Relaxed surfaces of CuAsS (Pnma)

Miller indices refer to the conventional cell with roughly a = 11.3 Å, b = 3.8 Å, c = 5.5 Å. A slab's termination, or an adsorbate's site, needn't be the most stable one. Unless it was free, the lattice is the bulk crystal's, which may come from another functional.

A (301) slab (12 As, 12 Cu and 12 S atoms), relaxed in r2SCAN:
36
Lattice="3.7699 0 0 0 19.7986 0 0 0 21.5239" pbc="T T F"
As 2.827 0.736 6.916
S 0.942 3.855 7.102
As 0.942 10.33 7.137
S 2.827 7.127 7.337
Cu 2.827 4.955 7.728
Cu 0.942 8.06 7.998
Cu 2.827 13.953 7.978
As 2.827 11.606 8.063
Cu 0.942 17.39 8.056
S 2.827 18.539 8.064
As 0.942 1.888 8.154
S 0.942 15.16 8.208
As 2.827 5.045 10.15
S 0.942 8.198 10.301
S 2.827 11.42 10.371
Cu 2.827 18.616 10.364
Cu 0.942 1.995 10.526
As 0.942 14.723 10.461
Cu 2.827 9.248 10.998
As 2.827 16.318 11.063
S 2.827 3.045 11.223
Cu 0.942 12.426 11.16
S 0.942 19.621 11.153
As 0.942 6.198 11.374
S 2.827 15.881 13.316
As 2.827 9.355 13.37
Cu 2.827 3.183 13.526
S 0.942 12.503 13.46
Cu 2.827 13.651 13.467
Cu 0.942 17.089 13.546
As 0.942 19.435 13.461
Cu 0.942 6.288 13.796
S 0.942 4.116 14.187
As 2.827 0.913 14.387
S 2.827 7.387 14.422
As 0.942 10.507 14.608

A (301) slab with S added as an adsorbate (24 As, 24 Cu and 25 S atoms), relaxed in r2SCAN with the first 38 atoms held:
73
Lattice="7.5398 0 0 0 19.7986 0 0 0 21.5239" pbc="T T F"
As 2.827 0.736 5.666
As 6.597 0.736 5.666
S 0.942 3.855 5.852
S 4.712 3.855 5.852
As 0.942 10.33 5.887
As 4.712 10.33 5.887
S 2.827 7.127 6.087
S 6.597 7.127 6.087
Cu 2.827 4.955 6.478
Cu 6.597 4.955 6.478
Cu 0.942 8.06 6.748
Cu 4.712 8.06 6.748
Cu 2.827 13.953 6.728
Cu 6.597 13.953 6.728
As 2.827 11.606 6.813
As 6.597 11.606 6.813
Cu 0.942 17.39 6.806
Cu 4.712 17.39 6.806
S 2.827 18.539 6.814
S 6.597 18.539 6.814
As 0.942 1.888 6.904
As 4.712 1.888 6.904
S 0.942 15.16 6.958
S 4.712 15.16 6.958
As 2.827 5.045 8.9
As 6.597 5.045 8.9
S 0.942 8.198 9.051
S 4.712 8.198 9.051
S 2.827 11.42 9.121
S 6.597 11.42 9.121
Cu 2.827 18.616 9.114
Cu 6.597 18.616 9.114
As 0.942 14.723 9.211
As 4.712 14.723 9.211
Cu 0.942 1.995 9.276
Cu 4.712 1.995 9.276
Cu 2.827 9.248 9.748
Cu 6.597 9.248 9.748
As 2.834 16.295 9.811
Cu 0.944 12.421 9.912
Cu 4.711 12.423 9.911
As 6.621 16.314 9.889
S 0.936 19.636 9.85
S 4.687 19.613 9.917
S 6.594 3.032 9.975
S 2.825 3.067 10.009
As 0.939 6.204 10.128
As 4.715 6.204 10.126
S 2.888 15.789 12.018
As 2.854 9.335 12.117
As 6.619 9.33 12.116
S 6.752 15.842 12.137
As 0.713 19.301 12.122
Cu 2.809 3.663 12.201
S 0.978 12.449 12.212
S 4.772 12.474 12.209
Cu 2.868 13.575 12.159
Cu 6.656 13.629 12.249
As 4.682 19.275 12.203
Cu 6.57 3.131 12.253
Cu 4.804 16.942 12.341
Cu 4.726 6.238 12.55
Cu 0.949 6.255 12.551
Cu 1.099 17.034 12.85
S 0.871 4.096 13.011
S 4.735 4.084 13.044
As 6.465 0.857 13.099
S 2.842 7.371 13.157
S 6.605 7.363 13.155
As 0.969 10.463 13.358
As 4.75 10.481 13.355
As 2.615 0.263 13.547
S 2.233 18.138 14.54

A (301) slab with S added as an adsorbate (24 As, 24 Cu and 25 S atoms), relaxed in r2SCAN with the first 38 atoms held:
73
Lattice="7.5398 0 0 0 19.7986 0 0 0 21.5239" pbc="T T F"
As 2.827 0.736 5.666
As 6.597 0.736 5.666
S 0.942 3.855 5.852
S 4.712 3.855 5.852
As 0.942 10.33 5.887
As 4.712 10.33 5.887
S 2.827 7.127 6.087
S 6.597 7.127 6.087
Cu 2.827 4.955 6.478
Cu 6.597 4.955 6.478
Cu 0.942 8.06 6.748
Cu 4.712 8.06 6.748
Cu 2.827 13.953 6.728
Cu 6.597 13.953 6.728
As 2.827 11.606 6.813
As 6.597 11.606 6.813
Cu 0.942 17.39 6.806
Cu 4.712 17.39 6.806
S 2.827 18.539 6.814
S 6.597 18.539 6.814
As 0.942 1.888 6.904
As 4.712 1.888 6.904
S 0.942 15.16 6.958
S 4.712 15.16 6.958
As 2.827 5.045 8.9
As 6.597 5.045 8.9
S 0.942 8.198 9.051
S 4.712 8.198 9.051
S 2.827 11.42 9.121
S 6.597 11.42 9.121
Cu 2.827 18.616 9.114
Cu 6.597 18.616 9.114
As 0.942 14.723 9.211
As 4.712 14.723 9.211
Cu 0.942 1.995 9.276
Cu 4.712 1.995 9.276
Cu 2.827 9.248 9.748
Cu 6.597 9.248 9.748
As 2.827 16.276 9.793
Cu 0.944 12.42 9.917
Cu 4.71 12.42 9.917
As 6.597 16.319 9.935
S 0.95 19.627 9.879
S 4.704 19.627 9.879
S 6.597 3.033 9.973
S 2.827 3.066 10.008
As 0.94 6.204 10.126
As 4.714 6.204 10.126
S 2.827 15.654 11.949
As 2.827 9.333 12.119
As 6.597 9.304 12.117
Cu 2.827 13.451 12.056
Cu 6.597 3.153 12.247
Cu 2.827 3.657 12.199
S 0.892 12.44 12.218
S 4.762 12.44 12.218
S 6.597 15.911 12.203
As 0.831 19.289 12.158
As 4.824 19.289 12.158
Cu 6.597 13.695 12.3
Cu 0.942 6.234 12.55
Cu 4.712 6.234 12.55
Cu 1.107 16.981 12.743
Cu 4.548 16.981 12.743
S 0.901 4.081 13.037
S 4.754 4.081 13.037
As 6.597 0.876 13.096
S 6.597 7.338 13.157
S 2.827 7.366 13.155
As 0.924 10.452 13.36
As 4.731 10.452 13.36
As 2.827 0.218 13.529
S 2.827 17.913 14.286

A (301) slab with S added as an adsorbate (24 As, 24 Cu and 25 S atoms), relaxed in r2SCAN with the first 38 atoms held:
73
Lattice="7.5398 0 0 0 19.7986 0 0 0 21.5239" pbc="T T F"
As 2.827 0.736 5.666
As 6.597 0.736 5.666
S 0.942 3.855 5.852
S 4.712 3.855 5.852
As 0.942 10.33 5.887
As 4.712 10.33 5.887
S 2.827 7.127 6.087
S 6.597 7.127 6.087
Cu 2.827 4.955 6.478
Cu 6.597 4.955 6.478
Cu 0.942 8.06 6.748
Cu 4.712 8.06 6.748
Cu 2.827 13.953 6.728
Cu 6.597 13.953 6.728
As 2.827 11.606 6.813
As 6.597 11.606 6.813
Cu 0.942 17.39 6.806
Cu 4.712 17.39 6.806
S 2.827 18.539 6.814
S 6.597 18.539 6.814
As 0.942 1.888 6.904
As 4.712 1.888 6.904
S 0.942 15.16 6.958
S 4.712 15.16 6.958
As 2.827 5.045 8.9
As 6.597 5.045 8.9
S 0.942 8.198 9.051
S 4.712 8.198 9.051
S 2.827 11.42 9.121
S 6.597 11.42 9.121
Cu 2.827 18.616 9.114
Cu 6.597 18.616 9.114
As 0.942 14.723 9.211
As 4.712 14.723 9.211
Cu 0.942 1.995 9.276
Cu 4.712 1.995 9.276
Cu 2.827 9.248 9.748
Cu 6.597 9.248 9.748
As 2.827 16.315 9.822
As 6.597 16.313 9.816
Cu 0.942 12.424 9.908
Cu 4.713 12.424 9.908
S 0.938 19.618 9.909
S 4.717 19.618 9.909
S 6.597 3.036 9.983
S 2.827 3.062 9.988
As 0.939 6.201 10.124
As 4.715 6.201 10.124
As 2.827 9.357 12.118
As 6.597 9.354 12.117
S 2.827 15.869 12.075
S 6.597 15.864 12.066
S 0.943 12.496 12.208
S 4.711 12.496 12.208
Cu 2.827 13.642 12.227
Cu 6.597 13.637 12.217
As 0.891 19.399 12.192
As 4.763 19.399 12.192
Cu 6.597 3.146 12.281
Cu 2.827 3.366 12.302
Cu 0.941 17.06 12.336
Cu 4.714 17.06 12.336
Cu 0.942 6.291 12.54
Cu 4.713 6.291 12.54
S 0.903 4.127 12.972
S 4.752 4.127 12.972
As 2.827 1.032 13.067
As 6.597 0.875 13.155
S 2.827 7.393 13.166
S 6.597 7.39 13.17
As 0.941 10.503 13.357
As 4.714 10.503 13.357
S 2.827 0.509 15.071

A (301) slab (24 As, 24 Cu and 24 S atoms), relaxed in r2SCAN with the first 38 atoms held:
72
Lattice="7.5398 0 0 0 19.7986 0 0 0 21.5239" pbc="T T F"
As 2.827 0.736 5.666
As 6.597 0.736 5.666
S 0.942 3.855 5.852
S 4.712 3.855 5.852
As 0.942 10.33 5.887
As 4.712 10.33 5.887
S 2.827 7.127 6.087
S 6.597 7.127 6.087
Cu 2.827 4.955 6.478
Cu 6.597 4.955 6.478
Cu 0.942 8.06 6.748
Cu 4.712 8.06 6.748
Cu 2.827 13.953 6.728
Cu 6.597 13.953 6.728
As 2.827 11.606 6.813
As 6.597 11.606 6.813
Cu 0.942 17.39 6.806
Cu 4.712 17.39 6.806
S 2.827 18.539 6.814
S 6.597 18.539 6.814
As 0.942 1.888 6.904
As 4.712 1.888 6.904
S 0.942 15.16 6.958
S 4.712 15.16 6.958
As 2.827 5.045 8.9
As 6.597 5.045 8.9
S 0.942 8.198 9.051
S 4.712 8.198 9.051
S 2.827 11.42 9.121
S 6.597 11.42 9.121
Cu 2.827 18.616 9.114
Cu 6.597 18.616 9.114
As 0.942 14.723 9.211
As 4.712 14.723 9.211
Cu 0.942 1.995 9.276
Cu 4.712 1.995 9.276
Cu 2.827 9.248 9.748
Cu 6.597 9.248 9.748
As 2.828 16.319 9.813
As 6.598 16.319 9.811
Cu 0.943 12.426 9.907
Cu 4.712 12.425 9.907
S 0.942 19.621 9.903
S 4.713 19.621 9.903
S 2.827 3.043 9.972
S 6.597 3.043 9.97
As 0.943 6.199 10.124
As 4.712 6.199 10.124
As 2.828 9.352 12.118
As 6.598 9.352 12.118
S 2.827 15.883 12.067
S 6.598 15.883 12.064
S 0.942 12.502 12.207
S 4.712 12.502 12.207
Cu 2.827 13.653 12.222
Cu 6.597 13.652 12.22
As 0.941 19.439 12.209
As 4.713 19.438 12.209
Cu 2.828 3.19 12.275
Cu 6.598 3.191 12.273
Cu 0.943 17.093 12.297
Cu 4.714 17.091 12.298
Cu 0.943 6.291 12.546
Cu 4.713 6.293 12.546
S 0.943 4.114 12.929
S 4.713 4.115 12.926
As 2.827 0.919 13.13
As 6.596 0.921 13.132
S 2.828 7.391 13.179
S 6.598 7.391 13.18
As 0.943 10.507 13.356
As 4.713 10.507 13.356

A (301) slab (24 As, 24 Cu and 24 S atoms), relaxed in HSE06+D4 with the first 38 atoms held:
72
Lattice="7.5398 0 0 0 19.7986 0 0 0 21.5239" pbc="T T F"
As 2.827 0.736 5.666
As 6.597 0.736 5.666
S 0.942 3.855 5.852
S 4.712 3.855 5.852
As 0.942 10.33 5.887
As 4.712 10.33 5.887
S 2.827 7.127 6.087
S 6.597 7.127 6.087
Cu 2.827 4.955 6.478
Cu 6.597 4.955 6.478
Cu 0.942 8.06 6.748
Cu 4.712 8.06 6.748
Cu 2.827 13.953 6.728
Cu 6.597 13.953 6.728
As 2.827 11.606 6.813
As 6.597 11.606 6.813
Cu 0.942 17.39 6.806
Cu 4.712 17.39 6.806
S 2.827 18.539 6.814
S 6.597 18.539 6.814
As 0.942 1.888 6.904
As 4.712 1.888 6.904
S 0.942 15.16 6.958
S 4.712 15.16 6.958
As 2.827 5.045 8.9
As 6.597 5.045 8.9
S 0.942 8.198 9.051
S 4.712 8.198 9.051
S 2.827 11.42 9.121
S 6.597 11.42 9.121
Cu 2.827 18.616 9.114
Cu 6.597 18.616 9.114
As 0.942 14.723 9.211
As 4.712 14.723 9.211
Cu 0.942 1.995 9.276
Cu 4.712 1.995 9.276
Cu 2.827 9.248 9.748
Cu 6.597 9.248 9.748
As 2.827 16.285 9.775
As 6.597 16.285 9.775
Cu 0.942 12.405 9.918
Cu 4.712 12.405 9.918
S 0.942 19.628 9.912
S 4.712 19.628 9.912
S 2.827 3.097 9.957
S 6.597 3.097 9.957
As 0.942 6.214 10.064
As 4.712 6.214 10.064
S 2.827 15.903 12
S 6.597 15.903 12
As 2.827 9.339 12.112
As 6.597 9.339 12.112
S 0.942 12.452 12.223
S 4.712 12.452 12.223
Cu 2.827 13.638 12.214
Cu 6.597 13.638 12.214
As 0.942 19.526 12.164
As 4.712 19.526 12.164
Cu 2.827 3.268 12.28
Cu 6.597 3.268 12.28
Cu 0.942 17.145 12.281
Cu 4.712 17.145 12.281
Cu 0.942 6.218 12.488
Cu 4.712 6.218 12.488
S 0.942 4.045 13.031
S 4.712 4.045 13.031
As 2.827 0.974 13.112
As 6.597 0.974 13.112
S 2.827 7.361 13.101
S 6.597 7.361 13.101
As 0.942 10.468 13.341
As 4.712 10.468 13.341

A (301) slab with S added as an adsorbate (24 As, 24 Cu and 25 S atoms), relaxed in HSE06+D4 with the first 38 atoms held:
73
Lattice="7.5398 0 0 0 19.7986 0 0 0 21.5239" pbc="T T F"
As 2.827 0.736 5.666
As 6.597 0.736 5.666
S 0.942 3.855 5.852
S 4.712 3.855 5.852
As 0.942 10.33 5.887
As 4.712 10.33 5.887
S 2.827 7.127 6.087
S 6.597 7.127 6.087
Cu 2.827 4.955 6.478
Cu 6.597 4.955 6.478
Cu 0.942 8.06 6.748
Cu 4.712 8.06 6.748
Cu 2.827 13.953 6.728
Cu 6.597 13.953 6.728
As 2.827 11.606 6.813
As 6.597 11.606 6.813
Cu 0.942 17.39 6.806
Cu 4.712 17.39 6.806
S 2.827 18.539 6.814
S 6.597 18.539 6.814
As 0.942 1.888 6.904
As 4.712 1.888 6.904
S 0.942 15.16 6.958
S 4.712 15.16 6.958
As 2.827 5.045 8.9
As 6.597 5.045 8.9
S 0.942 8.198 9.051
S 4.712 8.198 9.051
S 2.827 11.42 9.121
S 6.597 11.42 9.121
Cu 2.827 18.616 9.114
Cu 6.597 18.616 9.114
As 0.942 14.723 9.211
As 4.712 14.723 9.211
Cu 0.942 1.995 9.276
Cu 4.712 1.995 9.276
Cu 2.827 9.248 9.748
Cu 6.597 9.248 9.748
As 2.827 16.284 9.786
As 6.597 16.283 9.779
Cu 0.943 12.406 9.917
Cu 4.712 12.406 9.917
S 0.934 19.626 9.912
S 4.721 19.626 9.912
S 2.827 3.108 9.975
S 6.597 3.085 9.959
As 0.943 6.215 10.07
As 4.712 6.215 10.07
S 2.827 15.883 12.009
S 6.597 15.892 12.002
As 6.597 9.347 12.108
As 2.827 9.358 12.107
As 0.895 19.475 12.15
As 4.76 19.475 12.15
S 0.94 12.457 12.22
S 4.715 12.457 12.22
Cu 2.827 13.626 12.218
Cu 6.597 13.636 12.218
Cu 6.597 3.222 12.269
Cu 2.827 3.439 12.293
Cu 0.947 17.106 12.31
Cu 4.708 17.106 12.31
Cu 0.943 6.242 12.492
Cu 4.711 6.242 12.492
As 2.827 1.077 13.002
S 0.906 4.08 13.036
S 4.749 4.08 13.036
S 2.827 7.387 13.094
S 6.597 7.377 13.108
As 6.597 0.913 13.151
As 0.94 10.476 13.338
As 4.715 10.476 13.338
S 2.827 0.538 14.995

A (301) slab with S added as an adsorbate (24 As, 24 Cu and 25 S atoms), relaxed in HSE06+D4 with the first 38 atoms held:
73
Lattice="7.5398 0 0 0 19.7986 0 0 0 21.5239" pbc="T T F"
As 2.827 0.736 5.666
As 6.597 0.736 5.666
S 0.942 3.855 5.852
S 4.712 3.855 5.852
As 0.942 10.33 5.887
As 4.712 10.33 5.887
S 2.827 7.127 6.087
S 6.597 7.127 6.087
Cu 2.827 4.955 6.478
Cu 6.597 4.955 6.478
Cu 0.942 8.06 6.748
Cu 4.712 8.06 6.748
Cu 2.827 13.953 6.728
Cu 6.597 13.953 6.728
As 2.827 11.606 6.813
As 6.597 11.606 6.813
Cu 0.942 17.39 6.806
Cu 4.712 17.39 6.806
S 2.827 18.539 6.814
S 6.597 18.539 6.814
As 0.942 1.888 6.904
As 4.712 1.888 6.904
S 0.942 15.16 6.958
S 4.712 15.16 6.958
As 2.827 5.045 8.9
As 6.597 5.045 8.9
S 0.942 8.198 9.051
S 4.712 8.198 9.051
S 2.827 11.42 9.121
S 6.597 11.42 9.121
Cu 2.827 18.616 9.114
Cu 6.597 18.616 9.114
As 0.942 14.723 9.211
As 4.712 14.723 9.211
Cu 0.942 1.995 9.276
Cu 4.712 1.995 9.276
Cu 2.827 9.248 9.748
Cu 6.597 9.248 9.748
As 2.832 16.265 9.784
As 6.619 16.284 9.84
S 6.597 3.083 9.947
Cu 0.942 12.405 9.918
Cu 4.711 12.405 9.918
S 0.926 19.637 9.872
S 4.688 19.626 9.908
S 2.829 3.099 9.98
As 0.943 6.217 10.083
As 4.713 6.214 10.08
S 2.876 15.817 11.967
As 2.871 9.308 12.106
As 6.622 9.311 12.106
S 6.723 15.894 12.063
As 4.643 19.4 12.147
As 0.64 19.477 12.092
Cu 6.549 3.366 12.232
Cu 2.844 3.621 12.172
S 0.986 12.407 12.22
S 4.78 12.43 12.22
Cu 2.879 13.576 12.164
Cu 6.665 13.64 12.243
Cu 4.77 17.029 12.36
Cu 4.763 6.112 12.53
Cu 0.955 6.205 12.514
Cu 1.046 17.136 12.78
S 0.926 4.046 13.039
As 6.387 1.039 13.065
S 2.872 7.333 13.088
S 6.614 7.346 13.1
S 4.701 3.957 13.194
As 0.979 10.429 13.327
As 4.756 10.453 13.329
As 2.591 0.42 13.415
S 2.261 18.276 14.396
